Relaxed structures from a DFT study of NiCp2 adsorbed on fluorinated monoclinic HfO2(-111), with 18.3 F per nm²

They can include metastable forms and reference structures, such as a clean host or a free molecule. Learned potentials proposed many of the starting structures, and made any amorphous part.

A slab (C10F48H10Hf36NiO48, net moment 2 μB), relaxed in r2SCAN+rVV10 with the first 48 atoms held:
153
Lattice="11.8704 0 0 -4.9449 11.0328 0 0 0 32" pbc="T T F"
F 9.338 1.95 5.002
F 3.736 5.632 5
F -1.868 9.308 5
F 0.893 5.012 5.549
F 6.496 1.331 5.55
F 7.156 8.689 5.55
F 2.478 2.905 5.79
F 8.741 6.584 5.793
F 3.136 10.257 5.793
F -0.059 2.375 5.91
F 6.208 6.051 5.912
F 0.603 9.726 5.913
F 7.902 3.656 6.112
F 2.297 7.333 6.113
F -3.308 11.009 6.113
F 10.588 0.273 6.436
F 4.982 3.952 6.436
F -0.624 7.63 6.437
O 4.238 0.622 6.831
Hf 9.644 2.478 6.787
O -1.368 4.301 6.831
Hf 4.039 6.155 6.787
O 4.898 7.978 6.832
Hf -1.566 9.832 6.787
Hf 6.326 0.195 7.047
Hf 0.721 3.875 7.045
Hf 6.986 7.552 7.046
Hf 3.796 2.488 7.232
Hf -1.809 6.166 7.234
Hf 4.457 9.844 7.234
F 8.348 0.873 7.5
F 2.743 4.551 7.499
F -2.862 8.229 7.502
Hf 0.484 0.349 7.714
Hf 6.749 4.027 7.713
Hf 1.143 7.705 7.713
F 1.806 2.053 7.871
O 5.873 2.157 7.941
F 8.072 5.729 7.873
O 0.267 5.835 7.941
F 2.467 9.407 7.875
O 6.533 9.512 7.942
O -0.677 2.062 8.205
O 5.588 5.74 8.205
O -0.017 9.419 8.206
O 8.494 3.226 8.455
O 2.889 6.904 8.455
O -2.716 10.583 8.455
O 3.81 2.909 9.178
O -1.795 6.587 9.176
O 4.475 10.274 9.167
O 6.6 0.202 9.478
O 1.003 3.886 9.499
O 7.264 7.56 9.488
O 0.211 0.253 9.817
O 6.474 3.929 9.817
O 0.876 7.601 9.817
Hf 5.505 1.973 10.099
Hf -0.118 5.66 10.112
Hf 6.168 9.327 10.088
O 4.215 0.418 10.274
Hf -0.285 2.32 10.311
O -1.398 4.099 10.267
Hf 5.975 5.992 10.297
O 4.864 7.776 10.253
Hf 0.364 9.664 10.287
Hf 8.531 3.47 10.515
O 4.021 5.357 10.539
Hf 2.933 7.148 10.497
O -1.586 9.043 10.511
Hf -2.684 10.828 10.51
O 9.643 1.685 10.553
Hf 8.348 0.13 10.707
Hf 2.749 3.785 10.728
Hf -2.85 7.485 10.732
O 1.759 1.848 10.999
O 8.03 5.527 10.981
O 2.421 9.205 10.981
O 7.251 1.902 11.328
O -3.97 9.262 11.345
O 1.637 5.577 11.366
O 5.079 10.202 11.628
O 4.433 2.842 11.667
O -1.152 6.563 11.662
O 6.008 6.278 12.336
O 0.373 9.843 12.344
O -0.224 2.632 12.364
O 2.64 0.035 12.583
O 8.898 3.719 12.613
O 3.272 7.382 12.603
O 3.022 10.969 12.844
F 0.127 0.086 12.906
O 2.388 3.591 12.889
F 6.431 3.756 12.904
O -3.254 7.307 12.863
Hf 1.487 1.741 13.113
Hf 7.744 5.446 13.066
Hf 2.134 9.113 13.072
F 0.819 7.369 13.164
F 5.54 1.172 13.302
F 6.136 8.59 13.314
F -0.119 5.007 13.444
Hf 4.488 3.274 13.621
Hf 2.016 5.579 13.605
Hf 5.074 10.646 13.564
Hf 7.562 1.912 13.741
Hf -1.227 6.997 13.666
Hf -3.714 9.302 13.724
O 4.056 5.162 13.844
O 9.654 1.499 13.902
O -1.662 8.901 13.949
Hf -0.753 10.673 14.015
Hf -1.397 3.344 14.06
Hf 4.864 7.003 14.052
F 3.313 1.756 14.339
F -2.42 5.481 14.38
F 3.895 9.16 14.363
F 0.356 2.176 14.714
F 6.593 5.816 14.681
F 1.029 9.577 14.684
F -3.034 10.872 14.835
F 8.375 3.351 14.936
F 2.761 7.009 14.909
F 5.925 2.801 14.951
F 6.381 10.249 15.011
F 7.477 0.739 15.238
F 1.649 4.633 15.206
F 8.001 8.165 15.234
F -0.291 6.813 15.327
F 5.197 7.535 15.835
F -1.111 3.811 15.866
F -0.589 11.024 15.866
H 3.587 5.507 16.6
H 2.709 2.97 16.702
C 3.708 3.3 16.947
C 4.174 4.653 16.896
C 5.477 4.69 17.457
C 4.724 2.515 17.563
H 6.091 5.572 17.559
H 4.677 1.455 17.747
C 5.813 3.37 17.868
H 6.744 3.068 18.323
Ni 4.092 4.022 18.974
H 1.364 4.752 19.509
C 2.299 4.569 20.017
H 3.268 6.58 20.023
C 3.305 5.535 20.289
H 2.222 2.375 20.433
C 2.753 3.312 20.505
C 4.383 4.875 20.939
C 4.04 3.502 21.073
H 5.307 5.332 21.256
H 4.66 2.734 21.51

A slab (C10F48H10Hf36NiO48, net moment 2 μB), relaxed in r2SCAN+rVV10 with the first 48 atoms held:
153
Lattice="11.8704 0 0 -4.9449 11.0328 0 0 0 32" pbc="T T F"
F 9.338 1.95 5.002
F 3.736 5.632 5
F -1.868 9.308 5
F 0.893 5.012 5.549
F 6.496 1.331 5.55
F 7.156 8.689 5.55
F 2.478 2.905 5.79
F 8.741 6.584 5.793
F 3.136 10.257 5.793
F -0.059 2.375 5.91
F 6.208 6.051 5.912
F 0.603 9.726 5.913
F 7.902 3.656 6.112
F 2.297 7.333 6.113
F -3.308 11.009 6.113
F 10.588 0.273 6.436
F 4.982 3.952 6.436
F -0.624 7.63 6.437
O 4.238 0.622 6.831
Hf 9.644 2.478 6.787
O -1.368 4.301 6.831
Hf 4.039 6.155 6.787
O 4.898 7.978 6.832
Hf -1.566 9.832 6.787
Hf 6.326 0.195 7.047
Hf 0.721 3.875 7.045
Hf 6.986 7.552 7.046
Hf 3.796 2.488 7.232
Hf -1.809 6.166 7.234
Hf 4.457 9.844 7.234
F 8.348 0.873 7.5
F 2.743 4.551 7.499
F -2.862 8.229 7.502
Hf 0.484 0.349 7.714
Hf 6.749 4.027 7.713
Hf 1.143 7.705 7.713
F 1.806 2.053 7.871
O 5.873 2.157 7.941
F 8.072 5.729 7.873
O 0.267 5.835 7.941
F 2.467 9.407 7.875
O 6.533 9.512 7.942
O -0.677 2.062 8.205
O 5.588 5.74 8.205
O -0.017 9.419 8.206
O 8.494 3.226 8.455
O 2.889 6.904 8.455
O -2.716 10.583 8.455
O 3.813 2.916 9.167
O -1.793 6.586 9.177
O 4.471 10.268 9.175
O 6.604 0.204 9.486
O 0.996 3.879 9.479
O 7.267 7.564 9.495
O 0.215 0.247 9.817
O 6.475 3.93 9.816
O 0.869 7.606 9.817
Hf 5.509 1.972 10.087
Hf -0.099 5.649 10.098
Hf 6.148 9.337 10.108
O 4.206 0.421 10.255
Hf -0.296 2.309 10.29
O -1.391 4.096 10.275
Hf 5.978 5.997 10.306
O 4.866 7.777 10.265
Hf 0.369 9.669 10.298
O 9.626 1.688 10.517
Hf 8.526 3.472 10.511
O 4.035 5.362 10.55
Hf 2.926 7.147 10.515
O -1.584 9.037 10.537
Hf -2.674 10.828 10.5
Hf 8.358 0.131 10.731
Hf 2.743 3.805 10.709
Hf -2.857 7.467 10.72
O 1.758 1.849 10.985
O 8.024 5.526 10.992
O 2.422 9.206 10.983
O 7.241 1.906 11.342
O 1.646 5.577 11.331
O -3.967 9.258 11.36
O 4.424 2.85 11.63
O -1.168 6.525 11.66
O 5.107 10.238 11.655
O -0.283 2.503 12.348
O 0.397 9.944 12.343
O 6.036 6.306 12.359
O 2.624 0.032 12.601
O 8.902 3.717 12.591
O 3.293 7.398 12.613
O 2.364 3.609 12.846
F 6.404 3.758 12.916
O -3.213 7.274 12.867
F 0.826 7.425 12.917
O 3.01 10.983 12.864
F 0.158 0.015 13.123
Hf 1.474 1.754 13.081
Hf 7.752 5.429 13.101
Hf 2.138 9.122 13.068
F 5.478 1.228 13.319
F -0.078 4.858 13.302
F 6.136 8.674 13.416
Hf 4.422 3.285 13.566
Hf -1.126 6.948 13.612
Hf -3.602 9.255 13.616
Hf 7.502 1.935 13.737
Hf 1.953 5.582 13.737
Hf 5.046 10.663 13.654
O 4.044 5.17 13.901
O -1.557 8.832 13.877
O 9.562 1.53 13.952
Hf -1.416 3.314 14.023
Hf 4.867 7.013 14.057
Hf -0.75 10.673 14.055
F -2.316 5.448 14.338
F 3.237 1.808 14.37
F 3.847 9.159 14.384
F 0.353 2.193 14.69
F 6.609 5.825 14.704
F 0.987 9.482 14.688
F 8.236 3.465 14.872
F 2.765 7.022 14.934
F -2.868 10.696 14.899
F 5.743 2.888 15.01
F 0.307 6.476 14.965
F 7.346 0.791 15.24
F 1.858 4.41 15.232
F 7.897 8.253 15.166
F 6.035 10.455 15.287
F 4.537 0.175 15.835
F -1.164 3.769 15.846
F 5.157 7.483 15.861
H -1.234 5.903 16.743
H -0.127 8.375 16.679
C -1.724 6.831 16.994
C -1.136 8.135 16.981
C -3.01 6.942 17.592
C -2.065 9.039 17.56
H -1.913 10.099 17.694
H 8.166 6.131 17.755
C -3.219 8.299 17.94
H 7.758 8.707 18.388
Ni -1.528 7.562 19.04
H 1.138 6.61 19.57
C 0.236 6.912 20.081
H -0.918 5.005 20.228
C -0.851 6.063 20.43
H 0.529 9.108 20.361
C -0.085 8.231 20.501
C -1.844 6.859 21.061
C -1.372 8.199 21.103
H -2.799 6.511 21.424
H -1.905 9.047 21.504

A slab (C10F48H10Hf36NiO48, net moment 2 μB), relaxed in r2SCAN+rVV10 with the first 48 atoms held:
153
Lattice="11.8704 0 0 -4.9449 11.0328 0 0 0 32" pbc="T T F"
F 9.338 1.95 5.002
F 3.736 5.632 5
F -1.868 9.308 5
F 0.893 5.012 5.549
F 6.496 1.331 5.55
F 7.156 8.689 5.55
F 2.478 2.905 5.79
F 8.741 6.584 5.793
F 3.136 10.257 5.793
F -0.059 2.375 5.91
F 6.208 6.051 5.912
F 0.603 9.726 5.913
F 7.902 3.656 6.112
F 2.297 7.333 6.113
F -3.308 11.009 6.113
F 10.588 0.273 6.436
F 4.982 3.952 6.436
F -0.624 7.63 6.437
O 4.238 0.622 6.831
Hf 9.644 2.478 6.787
O -1.368 4.301 6.831
Hf 4.039 6.155 6.787
O 4.898 7.978 6.832
Hf -1.566 9.832 6.787
Hf 6.326 0.195 7.047
Hf 0.721 3.875 7.045
Hf 6.986 7.552 7.046
Hf 3.796 2.488 7.232
Hf -1.809 6.166 7.234
Hf 4.457 9.844 7.234
F 8.348 0.873 7.5
F 2.743 4.551 7.499
F -2.862 8.229 7.502
Hf 0.484 0.349 7.714
Hf 6.749 4.027 7.713
Hf 1.143 7.705 7.713
F 1.806 2.053 7.871
O 5.873 2.157 7.941
F 8.072 5.729 7.873
O 0.267 5.835 7.941
F 2.467 9.407 7.875
O 6.533 9.512 7.942
O -0.677 2.062 8.205
O 5.588 5.74 8.205
O -0.017 9.419 8.206
O 8.494 3.226 8.455
O 2.889 6.904 8.455
O -2.716 10.583 8.455
O 3.818 2.924 9.168
O -1.785 6.614 9.171
O 4.483 10.292 9.175
O 6.601 0.204 9.506
O 1.005 3.881 9.487
O 7.288 7.569 9.501
O 0.223 0.249 9.785
O 6.483 3.938 9.815
O 0.873 7.616 9.819
Hf 5.489 1.985 10.111
Hf -0.105 5.64 10.095
Hf 6.171 9.331 10.105
O -1.419 4.089 10.158
O 4.872 7.769 10.186
O 4.19 0.43 10.29
Hf -0.3 2.311 10.332
Hf 5.985 6.003 10.282
Hf 0.372 9.683 10.326
Hf 8.538 3.49 10.485
Hf 2.933 7.164 10.481
Hf -2.695 10.843 10.521
O 9.64 1.677 10.612
O 4.046 5.375 10.557
O -1.57 9.057 10.589
Hf 8.357 0.099 10.724
Hf 2.759 3.809 10.713
Hf -2.832 7.473 10.731
O 1.77 1.878 10.988
O 8.031 5.531 10.998
O 2.427 9.199 11.006
O 7.244 1.92 11.345
O 1.649 5.597 11.334
O -3.965 9.276 11.373
O 4.443 2.873 11.645
O -1.166 6.466 11.646
O 5.024 10.05 11.663
F -0.168 0.604 12.265
O -0.187 2.991 12.319
O 6.08 6.383 12.334
O 0.518 10.087 12.362
O 8.898 3.73 12.576
O 3.31 7.358 12.558
O 2.482 0.05 12.691
O 2.397 3.665 12.872
O -3.189 7.311 12.887
O 3.122 11.022 12.894
F 0.814 7.468 12.974
Hf 1.396 1.835 13.058
F 6.391 3.79 13.052
Hf 7.765 5.454 13.101
Hf 2.194 9.131 13.109
F 5.517 1.415 13.432
Hf 7.661 1.991 13.56
Hf 4.384 3.341 13.646
F -0.01 5.138 13.598
Hf 2.07 5.701 13.577
Hf -1.154 7.013 13.627
F 6.335 8.771 13.563
Hf 5.243 10.768 13.555
O -1.406 8.931 13.677
Hf -3.416 9.327 13.659
O 9.711 1.619 13.893
O 4.081 5.29 13.878
Hf -1.382 3.474 14.037
Hf 4.941 7.094 13.964
Hf -0.624 10.781 14.132
F 4.054 9.127 14.155
F 3.168 1.801 14.342
F -4.644 10.921 14.349
F -2.356 5.489 14.361
F 0.396 2.437 14.69
F 6.672 5.997 14.694
F 1.077 9.606 14.722
F 8.194 3.531 14.82
F 2.526 7.326 14.777
F -2.42 10.518 15.132
F 7.309 1.079 15.177
F 1.888 4.759 15.23
F 5.311 3.207 15.312
F -0.267 6.982 15.327
F -3.652 8.296 15.27
F 5.023 7.436 15.837
F 4.771 0.362 15.86
F -1.242 3.799 15.901
H 5.919 9.606 15.897
C 5.271 10.445 16.144
H -0.173 1.071 16.544
H 3.336 9.366 16.573
C 10.722 0.647 16.714
C 3.962 10.23 16.732
C 8.604 0.296 17.543
C 9.721 1.196 17.526
H 9.777 2.147 18.033
H 7.669 0.461 18.056
H 7.452 8.385 18.116
Ni 5.377 10.327 18.355
H 5.027 7.533 18.887
C 6.826 8.854 18.861
C 5.54 8.4 19.272
H -3.855 10.644 19.468
C 7.121 10.049 19.573
C 5.038 9.321 20.23
C 6.012 10.344 20.412
H 4.074 9.271 20.713
H 10.863 0.166 21.063

A slab (C10F48H10Hf36NiO48, net moment 2 μB), relaxed in r2SCAN+rVV10 with the first 48 atoms held:
153
Lattice="11.8704 0 0 -4.9449 11.0328 0 0 0 32" pbc="T T F"
F 9.338 1.95 5.002
F 3.736 5.632 5
F -1.868 9.308 5
F 0.893 5.012 5.549
F 6.496 1.331 5.55
F 7.156 8.689 5.55
F 2.478 2.905 5.79
F 8.741 6.584 5.793
F 3.136 10.257 5.793
F -0.059 2.375 5.91
F 6.208 6.051 5.912
F 0.603 9.726 5.913
F 7.902 3.656 6.112
F 2.297 7.333 6.113
F -3.308 11.009 6.113
F 10.588 0.273 6.436
F 4.982 3.952 6.436
F -0.624 7.63 6.437
O 4.238 0.622 6.831
Hf 9.644 2.478 6.787
O -1.368 4.301 6.831
Hf 4.039 6.155 6.787
O 4.898 7.978 6.832
Hf -1.566 9.832 6.787
Hf 6.326 0.195 7.047
Hf 0.721 3.875 7.045
Hf 6.986 7.552 7.046
Hf 3.796 2.488 7.232
Hf -1.809 6.166 7.234
Hf 4.457 9.844 7.234
F 8.348 0.873 7.5
F 2.743 4.551 7.499
F -2.862 8.229 7.502
Hf 0.484 0.349 7.714
Hf 6.749 4.027 7.713
Hf 1.143 7.705 7.713
F 1.806 2.053 7.871
O 5.873 2.157 7.941
F 8.072 5.729 7.873
O 0.267 5.835 7.941
F 2.467 9.407 7.875
O 6.533 9.512 7.942
O -0.677 2.062 8.205
O 5.588 5.74 8.205
O -0.017 9.419 8.206
O 8.494 3.226 8.455
O 2.889 6.904 8.455
O -2.716 10.583 8.455
O 3.809 2.911 9.173
O -1.792 6.593 9.169
O 4.473 10.264 9.177
O 6.606 0.209 9.495
O 0.998 3.882 9.485
O 7.261 7.556 9.48
O 0.21 0.251 9.818
O 6.48 3.925 9.817
O 0.87 7.607 9.816
Hf 5.487 1.982 10.107
Hf -0.097 5.649 10.088
Hf 6.167 9.327 10.098
O 4.206 0.421 10.266
Hf -0.291 2.314 10.298
O -1.399 4.099 10.255
Hf 5.969 5.987 10.29
O 4.874 7.774 10.275
Hf 0.373 9.674 10.307
O 9.626 1.682 10.538
Hf 8.536 3.473 10.499
O 4.02 5.366 10.516
Hf 2.921 7.15 10.511
O -1.57 9.039 10.55
Hf -2.679 10.825 10.516
Hf 8.354 0.112 10.72
Hf 2.753 3.808 10.73
Hf -2.862 7.483 10.711
O 1.761 1.85 10.983
O 8.024 5.526 10.986
O 2.418 9.203 10.993
O 1.636 5.583 11.343
O -3.959 9.255 11.332
O 7.243 1.902 11.359
O -1.181 6.527 11.631
O 4.446 2.884 11.655
O 5.097 10.202 11.661
O -0.264 2.588 12.343
O 5.982 6.181 12.348
O 0.431 9.983 12.359
O 2.633 0.043 12.613
O 8.889 3.708 12.601
O 3.296 7.395 12.591
O -3.242 7.286 12.847
F 0.166 0.069 12.918
O 2.349 3.627 12.863
F 0.798 7.436 12.917
O 3.052 10.952 12.867
Hf 1.477 1.767 13.068
F 6.423 3.692 13.124
Hf 7.739 5.431 13.081
Hf 2.146 9.107 13.102
F -0.127 4.905 13.32
F 6.187 8.536 13.303
F 5.475 1.319 13.416
Hf 7.608 1.9 13.614
Hf -1.183 6.962 13.567
Hf 5.139 10.625 13.612
Hf 4.384 3.308 13.654
Hf 1.897 5.613 13.737
Hf -3.653 9.26 13.739
O 9.652 1.476 13.879
O -1.561 8.847 13.902
O 3.956 5.208 13.951
Hf 4.848 6.991 14.023
Hf -1.411 3.317 14.056
Hf -0.738 10.691 14.058
F 3.949 9.126 14.339
F 3.186 1.804 14.385
F -2.368 5.484 14.371
F 0.326 2.127 14.689
F 6.618 5.87 14.691
F 1.003 9.503 14.704
F 8.341 3.341 14.899
F 2.63 7.142 14.872
F -2.841 10.7 14.935
F 0.137 6.565 15.011
F 6.57 10.154 14.968
F 7.233 0.898 15.163
F 1.741 4.468 15.24
F 8.124 8.088 15.234
F 5.371 3.101 15.288
F -1.069 3.852 15.836
F 5.101 7.448 15.846
F 4.497 0.128 15.862
H 11.075 1.019 16.697
H 5.022 9.581 16.751
C 10.064 0.78 16.992
C 4.53 10.508 17
C 9.129 1.684 17.561
C 3.237 10.62 17.584
H 9.28 2.744 17.694
H 2.541 9.81 17.738
C 7.971 0.946 17.928
H 7.073 1.354 18.365
Ni 9.643 0.209 19.049
H 0.549 0.403 19.8
H 6.326 9.003 19.838
C 11.451 0.166 20.213
C 5.899 9.912 20.233
C 10.546 1.086 20.806
C 4.621 10.038 20.842
H 10.706 2.147 20.921
H 3.908 9.243 20.989
C 9.381 0.37 21.193
H 8.502 0.792 21.654

The free adsorbate (C10H10Ni, net moment 2 μB), relaxed in r2SCAN+rVV10:
21
C10H10Ni
Ni 0 0 0
C -1.81 0.425 1.115
C -1.225 -0.769 1.614
C 0.064 -0.45 2.119
C 0.276 0.943 1.932
C -0.882 1.483 1.311
H -2.78 0.511 0.652
H -1.674 -1.75 1.596
H 0.766 -1.146 2.551
H 1.167 1.49 2.197
H -1.025 2.513 1.023
C 1.494 0.584 -1.457
C 0.206 0.682 -2.047
C -0.379 -0.613 -2.044
C 0.549 -1.512 -1.452
C 1.707 -0.772 -1.09
H 2.183 1.399 -1.3
H -0.256 1.584 -2.416
H -1.361 -0.867 -2.41
H 0.395 -2.567 -1.29
H 2.585 -1.167 -0.604
